Relaxed structures: Im-3m Ir3Ge7(100) on Fm-3m TiC(100)

1 cell of Ir3Ge7(100) on 8 of TiC(100), with [010] along [001]; the film is strained by −0.3% and −0.3% in the plane and +0.4% along its normal. The learned potential PET-MAD placed the film on the substrate, for up to three pairs of terminations. DFT then relaxed up to 6 Å on each side of the interface, with the rest of the substrate held and the rest of the film rigid, and the same atoms of each slab alone.

The interface (48 C, 42 Ge, 18 Ir and 48 Ti atoms), relaxed in r2SCAN+rVV10:
156
Lattice="6.1178 6.1178 0 -6.1178 6.1178 0 0 0 38.4" pbc="T T F"
C -0.001 0 6.588
C -3.06 3.059 6.588
C -0.001 3.059 6.588
C 3.058 3.059 6.588
C -3.06 6.118 6.588
C -0.001 6.118 6.588
C 3.058 6.118 6.588
C -0.001 9.177 6.588
Ti -1.531 1.53 6.689
Ti 1.528 1.53 6.689
Ti -4.59 4.589 6.689
Ti -1.531 4.589 6.689
Ti 1.528 4.589 6.689
Ti 4.587 4.589 6.689
Ti -1.531 7.648 6.689
Ti 1.528 7.648 6.689
Ti -0.001 0.002 8.778
C 1.528 1.529 8.761
Ti -3.06 3.061 8.778
Ti -0.001 3.061 8.778
Ti 3.058 3.061 8.778
C -1.531 4.588 8.761
C 1.528 4.588 8.761
C 4.587 4.588 8.761
Ti -3.06 6.12 8.778
Ti -0.001 6.12 8.778
Ti 3.058 6.12 8.778
C -1.531 7.647 8.761
C 1.528 7.647 8.761
C 4.587 7.647 8.761
Ti -0.001 9.178 8.778
C 1.528 10.706 8.761
C 0 -0.001 10.914
Ti -1.53 1.532 10.922
Ti 1.528 1.532 10.922
C -3.059 3.058 10.914
C 0 3.058 10.914
C 3.059 3.058 10.914
Ti -4.589 4.591 10.922
Ti -1.53 4.591 10.922
Ti 1.528 4.591 10.922
Ti 4.587 4.591 10.922
C -3.059 6.117 10.914
C 0 6.117 10.914
C 3.058 6.117 10.914
Ti -1.53 7.65 10.922
Ti 1.528 7.649 10.922
C 0 9.176 10.914
C -1.53 1.53 13.072
C 1.529 1.528 13.095
Ti -3.065 3.065 13.074
Ti -0.001 3.059 13.066
Ti 3.059 3.059 13.066
C -4.589 4.589 13.074
C -1.533 4.589 13.095
C 1.529 4.589 13.084
C 4.59 4.589 13.095
Ti -6.113 6.113 13.074
Ti -3.065 6.113 13.074
Ti -0.001 6.119 13.066
Ti 3.059 6.119 13.066
C -1.53 7.648 13.072
C 1.529 7.65 13.095
Ti 0.004 9.182 13.074
Ti -1.53 1.53 15.197
Ti 1.529 1.534 15.203
C 0.001 3.061 15.243
C 3.057 3.061 15.243
Ti -1.526 4.589 15.203
Ti 1.529 4.589 15.206
Ti 4.584 4.589 15.203
C 0.001 6.117 15.244
C 3.057 6.116 15.243
Ti -1.53 7.648 15.197
Ti 1.529 7.644 15.203
C -0.003 0.002 15.267
C -3.058 3.057 15.267
Ti -4.589 4.589 15.261
C -3.058 6.12 15.267
C -0.003 9.175 15.267
Ti -0.024 0.024 17.337
C -1.53 1.53 17.347
Ti -3.037 3.036 17.337
Ti -0.012 3.048 17.298
C -4.589 4.589 17.344
Ti -3.037 6.141 17.337
Ti -0.012 6.13 17.298
Ti 3.07 6.13 17.298
C -1.53 7.648 17.347
Ti -3.048 9.165 17.298
Ti -0.024 9.154 17.337
C 1.529 4.589 17.449
C 1.528 1.533 17.487
C -1.527 4.589 17.487
C 4.584 4.589 17.487
C 1.529 7.644 17.487
Ir 1.528 10.707 19.324
Ge 1.528 2.164 19.417
Ge -0.9 4.587 19.417
Ge 3.957 4.587 19.417
Ge 1.529 7.01 19.418
Ge -0.014 0.013 20.6
Ge -3.047 6.131 20.599
Ge -0.014 9.162 20.598
Ge 3.07 9.162 20.598
Ir -0.511 2.549 20.789
Ir -0.511 6.627 20.788
Ir 3.569 6.626 20.789
Ir -2.551 8.665 20.788
Ir 1.529 10.706 22.06
Ge 1.528 2.568 22.24
Ge -0.491 4.588 22.24
Ge 3.548 4.587 22.239
Ge 1.529 6.608 22.24
Ge -1.53 7.647 22.887
Ge 4.586 7.647 22.888
Ge -2.571 4.589 23.626
Ge -4.591 6.605 23.626
Ge 1.53 8.688 23.628
Ge -0.489 10.702 23.626
Ir 1.528 4.589 23.728
Ir -2.51 2.514 25.087
Ge 0.001 3.058 25.088
Ge 3.054 3.059 25.086
Ge -0.001 6.118 25.086
Ge 3.062 6.113 25.086
Ir -2.512 6.668 25.086
Ir 5.565 6.662 25.085
Ir -0.548 8.625 25.086
Ge -2.569 4.586 26.535
Ir 1.525 4.588 26.461
Ge -4.59 6.61 26.53
Ge 1.529 8.687 26.539
Ge -0.494 10.7 26.537
Ge -1.53 7.641 27.273
Ge 4.582 7.64 27.275
Ir -4.59 4.596 27.864
Ge 1.528 2.501 28.004
Ge -0.555 4.575 28.009
Ge 3.61 4.573 28.01
Ge 1.53 6.668 28.006
Ir -0.532 2.509 29.362
Ir -0.538 6.643 29.353
Ir 3.599 6.642 29.35
Ir -2.526 8.627 29.356
Ge -2.911 6.243 30.092
Ge 5.967 6.241 30.107
Ge -0.163 8.991 30.197
Ge 3.221 8.989 30.2
Ir 1.53 10.668 30.342
Ge 1.529 2.658 30.942
Ge -0.395 4.58 30.947
Ge 1.531 6.477 30.937
Ge 3.459 4.575 30.951
Ge -1.567 7.596 31.796
Ge 4.605 7.578 31.803

The strained slab of Im-3m Ir3Ge7(100) alone (42 Ge and 18 Ir atoms), relaxed in r2SCAN+rVV10:
60
Lattice="6.1178 6.1178 0 -6.1178 6.1178 0 0 0 25.6" pbc="T T F"
Ge -0.309 4.586 6.542
Ge 1.614 2.638 6.613
Ge 3.624 4.585 6.611
Ge 1.615 6.531 6.61
Ir -4.392 4.585 7
Ge -2.773 2.861 7.259
Ge -2.772 6.309 7.258
Ge -0.007 0.079 7.661
Ge -0.007 9.091 7.662
Ir -0.467 2.493 8.068
Ir -0.467 6.678 8.068
Ir 3.693 6.66 8.092
Ir -2.425 8.628 8.092
Ge 1.597 2.505 9.432
Ge -0.522 4.586 9.388
Ge 1.597 6.667 9.432
Ge 3.627 4.585 9.456
Ir 1.463 10.702 9.469
Ge -1.502 1.555 10.174
Ge -1.501 7.617 10.174
Ge -2.611 4.587 10.899
Ir 1.528 4.586 10.929
Ge -4.597 6.573 10.924
Ge 1.524 8.715 10.927
Ge -0.49 10.7 10.942
Ir -2.51 2.511 12.358
Ge 0.001 3.056 12.36
Ge 3.053 3.057 12.357
Ge -0.001 6.116 12.358
Ge 3.062 6.111 12.358
Ir -2.512 6.666 12.358
Ir 5.564 6.66 12.356
Ir -0.549 8.623 12.358
Ir 1.524 4.585 13.732
Ge -2.569 4.584 13.807
Ge -4.591 6.607 13.801
Ge 1.528 8.685 13.81
Ge -0.495 10.698 13.809
Ge -1.53 7.638 14.544
Ge 4.582 7.638 14.546
Ir -4.59 4.594 15.135
Ge 1.528 2.499 15.276
Ge -0.555 4.573 15.28
Ge 3.609 4.571 15.281
Ge 1.529 6.666 15.278
Ir -0.532 2.507 16.633
Ir -0.539 6.641 16.625
Ir 3.598 6.64 16.622
Ir -2.527 8.624 16.627
Ge -2.911 6.241 17.363
Ge 5.966 6.239 17.379
Ge -0.164 8.989 17.468
Ge 3.22 8.987 17.471
Ir 1.529 10.666 17.614
Ge 1.529 2.655 18.214
Ge -0.396 4.578 18.219
Ge 3.459 4.573 18.222
Ge 1.53 6.475 18.208
Ge -1.568 7.594 19.068
Ge 4.604 7.576 19.074

The interface (48 C, 42 Ge, 18 Ir and 48 Ti atoms), relaxed in r2SCAN+rVV10:
156
Lattice="6.1178 6.1178 0 -6.1178 6.1178 0 0 0 38.4" pbc="T T F"
C -0.001 0 6.503
C -3.06 3.059 6.503
C -0.001 3.059 6.503
C 3.058 3.059 6.503
C -3.06 6.118 6.503
C -0.001 6.118 6.503
C 3.058 6.118 6.503
C -0.001 9.177 6.503
Ti -1.531 1.53 6.604
Ti 1.528 1.53 6.604
Ti -4.59 4.589 6.604
Ti -1.531 4.589 6.604
Ti 1.528 4.589 6.604
Ti 4.587 4.589 6.604
Ti -1.531 7.648 6.604
Ti 1.528 7.648 6.604
Ti -0.001 0.002 8.693
C 1.528 1.529 8.677
Ti -3.06 3.061 8.693
Ti -0.001 3.061 8.693
Ti 3.058 3.061 8.693
C -1.531 4.588 8.677
C 1.528 4.588 8.677
C 4.587 4.588 8.677
Ti -3.06 6.12 8.693
Ti -0.001 6.12 8.693
Ti 3.058 6.12 8.693
C -1.531 7.647 8.677
C 1.528 7.647 8.677
C 4.587 7.647 8.677
Ti -0.001 9.178 8.693
C 1.528 10.706 8.677
C 0 -0.001 10.83
Ti -1.53 1.532 10.838
Ti 1.528 1.532 10.838
C -3.059 3.058 10.83
C 0 3.058 10.83
C 3.059 3.058 10.83
Ti -4.589 4.591 10.838
Ti -1.53 4.591 10.838
Ti 1.528 4.591 10.838
Ti 4.587 4.591 10.838
C -3.059 6.117 10.83
C 0 6.117 10.83
C 3.058 6.117 10.83
Ti -1.53 7.65 10.838
Ti 1.528 7.649 10.838
C 0 9.176 10.83
C -1.531 1.53 13.007
C 1.528 1.53 12.996
Ti -0.005 3.061 12.981
Ti 3.058 3.061 12.976
C -4.588 4.589 13.012
C -1.53 4.591 12.994
C 1.527 4.59 13.012
C 4.586 4.588 12.984
Ti -3.057 6.116 12.979
Ti 0.003 6.123 12.981
Ti 3.056 6.12 12.984
Ti 6.114 6.118 12.977
C -1.526 7.647 13.018
C 1.528 7.648 12.996
Ti 0.001 9.176 12.987
Ti 3.053 9.173 12.982
Ti -1.534 1.54 15.11
Ti 1.53 1.529 15.102
Ti -4.584 4.594 15.107
Ti -1.53 4.591 15.115
Ti 1.516 4.582 15.108
Ti -1.531 7.641 15.11
Ti -1.523 10.696 15.105
C -3.064 3.064 15.176
C -0.004 3.063 15.158
C -6.11 6.123 15.158
C -3.057 6.119 15.167
C -0.001 6.117 15.197
C 3.05 6.119 15.169
Ti 1.533 7.648 15.15
C -3.066 9.168 15.167
C 0.002 9.176 15.176
Ti 0.034 0.054 17.189
Ti 3.005 3.016 17.201
Ti -3.047 3.092 17.241
Ti -0.032 3.07 17.229
C 4.57 4.604 17.198
Ti -3.044 6.104 17.23
Ti 3.047 6.116 17.205
Ti 0.034 9.162 17.243
C 1.522 1.53 17.345
C -1.537 4.591 17.298
Ti -0.013 6.087 17.265
C 1.529 7.644 17.316
C -1.499 1.539 17.369
C -4.576 4.608 17.471
C 1.515 4.57 17.457
C -1.534 7.636 17.488
Ge -1.405 10.571 19.007
Ir 1.925 7.616 19.301
Ge -1.427 1.613 19.371
Ge 1.402 3.865 19.417
Ge -4.582 5.446 19.428
Ge -1.97 7.61 19.467
Ge 0.004 6.139 20.526
Ge 0.094 9.066 20.474
Ge -3.113 3.203 20.728
Ir -0.591 3.62 20.877
Ir 3.434 3.624 20.855
Ir -2.622 5.657 20.892
Ir 5.564 5.652 20.878
Ge 2.984 6.093 20.884
Ir 1.466 7.688 22.102
Ge -0.531 1.591 22.265
Ge 1.417 3.598 22.333
Ge -4.641 5.659 22.34
Ge -2.655 7.695 22.293
Ge 4.565 4.595 22.966
Ge -1.573 4.651 22.963
Ge 1.471 5.679 23.72
Ge -0.546 7.686 23.685
Ge 3.531 7.695 23.702
Ge 1.474 9.682 23.709
Ir 1.465 1.572 23.809
Ge -0.059 3.105 25.164
Ge 3.004 3.099 25.164
Ir -2.57 3.654 25.164
Ir -0.607 5.611 25.164
Ir 3.549 5.618 25.164
Ge -3.123 6.163 25.164
Ge 6.061 6.162 25.166
Ir -0.612 9.766 25.163
Ir 1.467 1.574 26.545
Ge 1.469 5.675 26.619
Ge -0.55 7.685 26.617
Ge 3.485 7.691 26.623
Ge 1.471 9.706 26.618
Ge -1.591 4.625 27.34
Ge 4.529 4.631 27.349
Ir 1.464 7.692 27.959
Ge -0.607 1.568 28.088
Ge 1.485 3.652 28.082
Ge -4.646 5.61 28.083
Ge -2.567 7.693 28.085
Ir -0.591 3.647 29.422
Ir 3.55 3.643 29.425
Ir -2.57 5.621 29.422
Ir 5.527 5.619 29.431
Ge -2.948 3.251 30.128
Ge -0.193 6.015 30.086
Ge -0.199 9.366 30.217
Ge 3.171 5.995 30.279
Ir 1.495 7.688 30.452
Ge -0.471 1.581 31.003
Ge 1.473 3.501 30.999
Ge -4.636 5.745 30.993
Ge -2.688 7.683 31.003
Ge 4.538 4.583 31.887

The strained slab of Im-3m Ir3Ge7(100) alone (42 Ge and 18 Ir atoms), relaxed in r2SCAN+rVV10:
60
Lattice="6.1178 6.1178 0 -6.1178 6.1178 0 0 0 26.88" pbc="T T F"
Ge 1.879 5.461 6.689
Ge -2.677 7.691 7.838
Ge -0.695 1.51 7.879
Ge 1.414 3.241 7.943
Ge -4.707 5.399 7.957
Ir 1.392 7.395 7.957
Ge -0.343 5.872 8.482
Ge -0.099 9.156 9.029
Ge 2.969 9.169 8.958
Ge 3.035 6.095 9.204
Ir -2.623 5.579 9.35
Ir -0.677 3.608 9.379
Ir 3.546 3.624 9.391
Ir 5.497 5.577 9.406
Ir 1.54 7.737 10.643
Ge -0.567 1.541 10.733
Ge 1.433 3.654 10.711
Ge -4.664 5.621 10.745
Ge -2.604 7.649 10.695
Ge -1.592 4.621 11.45
Ge 4.537 4.583 11.492
Ge -0.511 7.677 12.113
Ir 1.482 1.58 12.234
Ge 1.479 5.715 12.161
Ge 3.504 7.688 12.173
Ge 1.483 9.684 12.174
Ge -0.05 3.096 13.632
Ge 3.013 3.091 13.632
Ir -2.562 3.646 13.632
Ir -0.598 5.603 13.632
Ir 3.558 5.609 13.632
Ge -3.114 6.155 13.631
Ge 6.069 6.154 13.634
Ir -0.603 9.758 13.63
Ir 1.475 1.566 15.013
Ge 1.478 5.667 15.087
Ge -0.541 7.677 15.085
Ge 3.493 7.683 15.091
Ge 1.479 9.697 15.085
Ge -1.582 4.617 15.808
Ge 4.538 4.623 15.817
Ir 1.472 7.684 16.427
Ge -0.599 1.56 16.556
Ge 1.493 3.644 16.55
Ge -4.637 5.602 16.551
Ge -2.559 7.685 16.553
Ir -0.582 3.639 17.89
Ir 3.559 3.635 17.893
Ir -2.562 5.613 17.89
Ir 5.536 5.611 17.899
Ge -2.939 3.243 18.596
Ge -0.184 6.007 18.554
Ge 3.18 5.987 18.747
Ge -0.19 9.358 18.684
Ir 1.504 7.679 18.92
Ge -0.463 1.573 19.471
Ge 1.482 3.492 19.467
Ge -4.627 5.737 19.46
Ge -2.68 7.675 19.471
Ge 4.547 4.575 20.355

The interface (48 C, 42 Ge, 18 Ir and 48 Ti atoms), relaxed in r2SCAN+rVV10:
156
Lattice="6.1178 6.1178 0 -6.1178 6.1178 0 0 0 38.4" pbc="T T F"
C -0.001 0 6.896
C -3.06 3.059 6.896
C -0.001 3.059 6.896
C 3.058 3.059 6.896
C -3.06 6.118 6.896
C -0.001 6.118 6.896
C 3.058 6.118 6.896
C -0.001 9.177 6.896
Ti -1.531 1.53 6.997
Ti 1.528 1.53 6.997
Ti -4.59 4.589 6.997
Ti -1.531 4.589 6.997
Ti 1.528 4.589 6.997
Ti 4.587 4.589 6.997
Ti -1.531 7.648 6.997
Ti 1.528 7.648 6.997
Ti -0.001 0.002 9.086
C 1.528 1.529 9.07
Ti -3.06 3.061 9.086
Ti -0.001 3.061 9.086
Ti 3.058 3.061 9.086
C -1.531 4.588 9.07
C 1.528 4.588 9.07
C 4.587 4.588 9.07
Ti -3.06 6.12 9.086
Ti -0.001 6.12 9.086
Ti 3.058 6.12 9.086
C -1.531 7.647 9.07
C 1.528 7.647 9.07
C 4.587 7.647 9.07
Ti -0.001 9.178 9.086
C 1.528 10.706 9.07
C 0 -0.001 11.223
Ti -1.53 1.532 11.231
Ti 1.528 1.532 11.231
C -3.059 3.058 11.223
C 0 3.058 11.223
C 3.059 3.058 11.223
Ti -4.589 4.591 11.231
Ti -1.53 4.591 11.231
Ti 1.528 4.591 11.231
Ti 4.587 4.591 11.231
C -3.059 6.117 11.223
C 0 6.117 11.223
C 3.058 6.117 11.223
Ti -1.53 7.65 11.231
Ti 1.528 7.649 11.231
C 0 9.176 11.223
C -1.528 1.529 13.402
Ti -3.057 3.063 13.37
Ti 0.002 3.057 13.377
Ti 3.056 3.057 13.38
C -4.587 4.589 13.409
C -1.532 4.592 13.385
C 1.529 4.589 13.392
Ti -6.116 6.117 13.379
Ti -3.06 6.117 13.381
Ti -0.003 6.115 13.37
Ti 3.061 6.116 13.37
C -4.589 7.645 13.393
C -1.534 7.647 13.412
C 1.529 7.65 13.385
Ti -0.002 9.179 13.373
C -1.528 10.706 13.386
Ti -1.52 1.528 15.501
C 0.001 3.054 15.54
Ti -4.587 4.588 15.507
Ti -1.527 4.591 15.517
Ti 1.533 4.588 15.498
C 3.051 6.119 15.547
Ti -4.586 7.641 15.535
Ti -1.536 7.647 15.505
Ti 1.526 7.649 15.486
Ti -1.535 10.694 15.512
C -6.112 6.117 15.574
C -3.064 6.126 15.596
C -0.004 6.124 15.556
C -3.056 9.168 15.572
C -0.001 9.173 15.563
C 3.054 9.178 15.556
Ti 0.037 3.068 17.592
C -1.565 4.623 17.645
C 4.599 4.599 17.644
Ti -6.105 6.109 17.628
Ti 0.047 6.134 17.593
Ti 2.997 6.137 17.591
Ti 0.037 9.144 17.604
Ti 3.031 9.148 17.591
Ti 3.018 3.069 17.653
C 1.526 4.595 17.729
Ti -3.074 6.111 17.68
C 1.524 7.662 17.699
C 1.523 1.537 17.761
C 4.539 7.637 17.778
C -1.509 7.645 17.907
C 1.531 10.69 17.884
Ge -1.174 4.41 19.461
Ge 4.455 4.501 19.478
Ge -1.435 1.573 19.781
Ir 1.147 1.552 19.783
Ge -1.248 7.618 19.925
Ge 1.644 9.786 19.875
Ge 1.705 6.05 20.024
Ge 2.984 3.04 20.991
Ge -3.137 6.185 20.957
Ir -0.354 9.724 21.339
Ge 0.192 3.17 21.418
Ir -2.454 3.7 21.402
Ir -0.289 5.643 21.374
Ge -5.961 6.067 21.37
Ir 3.714 5.666 21.453
Ir -4.453 7.663 22.647
Ge -0.347 7.692 22.794
Ge 3.662 7.744 22.786
Ge 1.693 5.617 22.898
Ge 1.649 9.73 22.86
Ge -1.429 4.681 23.492
Ge -1.435 10.71 23.502
Ge -0.416 1.567 24.24
Ge -2.43 7.684 24.205
Ge 1.65 3.543 24.265
Ge -4.469 5.678 24.256
Ir 1.651 7.686 24.327
Ge -2.932 3.093 25.691
Ir -0.43 3.642 25.69
Ir -2.386 5.612 25.692
Ge 0.125 6.156 25.693
Ge 3.177 6.157 25.691
Ge 0.123 9.217 25.691
Ir -2.388 9.766 25.691
Ir -0.425 11.723 25.691
Ir 1.648 7.687 27.079
Ge -0.36 1.563 27.158
Ge 1.652 3.576 27.156
Ge -4.466 5.675 27.159
Ge -2.457 7.684 27.159
Ge -1.407 4.623 27.864
Ge -1.41 10.739 27.864
Ir -4.468 7.686 28.517
Ge 1.652 5.606 28.605
Ge -0.425 7.684 28.61
Ge 3.728 7.682 28.609
Ge 1.654 9.761 28.61
Ir -2.388 3.641 29.94
Ir -0.421 5.609 29.944
Ir 3.726 5.609 29.94
Ir -0.423 9.761 29.944
Ge -0.025 3.236 30.648
Ge -2.789 5.998 30.666
Ge -2.784 9.359 30.666
Ge -0.026 12.122 30.663
Ir -4.462 7.68 31.026
Ge 1.653 5.712 31.496
Ge -0.309 7.686 31.503
Ge 3.624 7.684 31.503
Ge 1.657 9.642 31.511

The strained slab of Im-3m Ir3Ge7(100) alone (42 Ge and 18 Ir atoms), relaxed in r2SCAN+rVV10:
60
Lattice="6.1178 6.1178 0 -6.1178 6.1178 0 0 0 25.92" pbc="T T F"
Ge -0.426 0.896 6.596
Ge 2.281 3.62 6.591
Ir 1.525 1.668 7.711
Ge 1.672 5.814 7.879
Ge -0.572 7.634 7.887
Ge 3.498 7.641 7.876
Ge 1.678 9.879 7.889
Ge -2.917 6.112 8.88
Ge 0.095 3.1 9.047
Ge -5.993 6.072 9.105
Ge -2.877 9.187 9.101
Ir -2.357 3.594 9.355
Ir 3.769 5.542 9.387
Ir -0.399 5.552 9.355
Ir -0.384 9.697 9.351
Ir -4.437 7.632 10.484
Ge 1.677 5.557 10.711
Ge -0.353 7.624 10.699
Ge 3.755 7.635 10.71
Ge 1.688 9.668 10.7
Ge -1.401 4.596 11.443
Ge -1.378 10.692 11.466
Ge -0.314 1.515 12.113
Ge 1.677 3.508 12.113
Ge -4.427 5.63 12.09
Ge -2.433 7.626 12.089
Ir 1.689 7.625 12.203
Ge -2.901 3.039 13.591
Ir -0.399 3.588 13.59
Ir -2.355 5.557 13.592
Ge 0.156 6.101 13.594
Ge 3.208 6.103 13.591
Ge 0.154 9.162 13.592
Ir -2.357 9.712 13.591
Ir -0.394 11.668 13.592
Ir 1.679 7.633 14.979
Ge -0.329 1.508 15.058
Ge 1.683 3.521 15.056
Ge -4.435 5.62 15.059
Ge -2.426 7.63 15.059
Ge -1.376 4.569 15.764
Ge -1.379 10.685 15.764
Ir -4.437 7.632 16.418
Ge 1.683 5.552 16.505
Ge -0.394 7.63 16.511
Ge 3.759 7.628 16.509
Ge 1.685 9.706 16.51
Ir -2.357 3.586 17.84
Ir -0.39 5.554 17.844
Ir 3.757 5.554 17.84
Ir -0.392 9.706 17.844
Ge 0.006 3.182 18.549
Ge -2.758 5.944 18.567
Ge -2.753 9.305 18.567
Ge 0.005 12.067 18.563
Ir -4.431 7.625 18.926
Ge 1.685 5.657 19.396
Ge -0.279 7.632 19.404
Ge 3.655 7.629 19.403
Ge 1.688 9.587 19.411
